Relaxed structures: Pt3Pd2In

Biaxial strain was applied to Pt3Pd2In in the (001) plane. Positive strain is tensile. Indices refer to the conventional cell of the ordered crystal (Fddd). The atoms and the rest of the lattice relaxed, so that the only stress is the imposed one.

Pt3Pd2In (Fddd), relaxed in PBEsol (GPAW):
{"group": "Fddd", "origin": 2, "cell": {"a": 5.637, "b": 7.846, "c": 16.779}, "sites": [["In", "8a", 0.125, 0.125, 0.125], ["Pd", "16g", 0.125, 0.125, 0.294], ["Pt", "8b", 0.125, 0.125, 0.625], ["Pt", "16g", 0.125, 0.125, 0.4613]]}

Pt3Pd2In (Fddd), -1% biaxial strain in the (001) plane, relaxed in r2SCAN (VASP):
{"group": "Fddd", "origin": 2, "cell": {"a": 5.63, "b": 7.815, "c": 17.097}, "sites": [["In", "8a", 0.125, 0.125, 0.125], ["Pd", "16g", 0.125, 0.125, 0.2942], ["Pt", "8b", 0.125, 0.125, 0.625], ["Pt", "16g", 0.125, 0.125, 0.4613]]}

Pt3Pd2In (Fddd), -1% biaxial strain in the (001) plane, relaxed in PBEsol (GPAW):
{"group": "Fddd", "origin": 2, "cell": {"a": 5.58, "b": 7.767, "c": 16.973}, "sites": [["In", "8a", 0.125, 0.125, 0.125], ["Pd", "16g", 0.125, 0.125, 0.294], ["Pt", "8b", 0.125, 0.125, 0.625], ["Pt", "16g", 0.125, 0.125, 0.4612]]}

Pt3Pd2In (Fddd), -2% biaxial strain in the (001) plane, relaxed in r2SCAN (VASP):
{"group": "Fddd", "origin": 2, "cell": {"a": 5.573, "b": 7.736, "c": 17.338}, "sites": [["In", "8a", 0.125, 0.125, 0.125], ["Pd", "16g", 0.125, 0.125, 0.2941], ["Pt", "8b", 0.125, 0.125, 0.625], ["Pt", "16g", 0.125, 0.125, 0.4612]]}

Pt3Pd2In (Fddd), -2% biaxial strain in the (001) plane, relaxed in PBEsol (GPAW):
{"group": "Fddd", "origin": 2, "cell": {"a": 5.524, "b": 7.689, "c": 17.203}, "sites": [["In", "8a", 0.125, 0.125, 0.125], ["Pd", "16g", 0.125, 0.125, 0.294], ["Pt", "8b", 0.125, 0.125, 0.625], ["Pt", "16g", 0.125, 0.125, 0.4611]]}

Pt3Pd2In (Fddd), -3% biaxial strain in the (001) plane, relaxed in r2SCAN (VASP):
{"group": "Fddd", "origin": 2, "cell": {"a": 5.517, "b": 7.657, "c": 17.629}, "sites": [["In", "8a", 0.125, 0.125, 0.125], ["Pd", "16g", 0.125, 0.125, 0.294], ["Pt", "8b", 0.125, 0.125, 0.625], ["Pt", "16g", 0.125, 0.125, 0.4611]]}

Pt3Pd2In (Fddd), -3% biaxial strain in the (001) plane, relaxed in PBEsol (GPAW):
{"group": "Fddd", "origin": 2, "cell": {"a": 5.467, "b": 7.61, "c": 17.482}, "sites": [["In", "8a", 0.125, 0.125, 0.125], ["Pd", "16g", 0.125, 0.125, 0.2938], ["Pt", "8b", 0.125, 0.125, 0.625], ["Pt", "16g", 0.125, 0.125, 0.4611]]}

Pt3Pd2In (Fddd), -3% biaxial strain in the (001) plane, other dimensions held, relaxed in r2SCAN (VASP):
{"group": "Fddd", "origin": 2, "cell": {"a": 5.517, "b": 7.657, "c": 16.897}, "sites": [["In", "8a", 0.125, 0.125, 0.125], ["Pd", "16g", 0.125, 0.125, 0.2937], ["Pt", "8b", 0.125, 0.125, 0.625], ["Pt", "16g", 0.125, 0.125, 0.4608]]}

Pt3Pd2In (Fddd), -3% biaxial strain in the (001) plane, other dimensions held, relaxed in PBEsol (GPAW):
{"group": "Fddd", "origin": 2, "cell": {"a": 5.467, "b": 7.61, "c": 16.779}, "sites": [["In", "8a", 0.125, 0.125, 0.125], ["Pd", "16g", 0.125, 0.125, 0.2935], ["Pt", "8b", 0.125, 0.125, 0.625], ["Pt", "16g", 0.125, 0.125, 0.4607]]}
